Relaxed crystal structures

Ta2BS (P63/mmc), relaxed in r2SCAN:
{"group": "P6_3/mmc", "cell": {"a": 3.358, "c": 11.492}, "sites": [["Ta", "4f", "1/3", "2/3", 0.5986], ["B", "2a", 0, 0, 0], ["S", "2c", "1/3", "2/3", 0.25]]}

TiTa3 (Cmmm), relaxed in r2SCAN:
{"group": "Cmmm", "cell": {"a": 3.301, "b": 4.638, "c": 9.353}, "sites": [["Ti", "2a", 0, 0, 0], ["Ta", "4l", 0, 0.5, 0.25], ["Ta", "2d", 0, 0, 0.5]]}

Ta3C (R-3m), relaxed in r2SCAN:
{"group": "R-3m", "cell": {"a": 3.071, "c": 22.128}, "sites": [["Ta", "3a", 0, 0, 0], ["Ta", "6c", 0, 0, 0.2241], ["C", "3b", 0, 0, 0.5]]}

Ta3C (C2/m), relaxed in r2SCAN:
{"group": "C2/m", "cell": {"a": 5.19, "b": 3.154, "c": 7.696, "beta": 107.16}, "sites": [["Ta", "2a", 0, 0, 0], ["Ta", "4i", 0.5921, 0, 0.3277], ["C", "2c", 0, 0, 0.5]]}
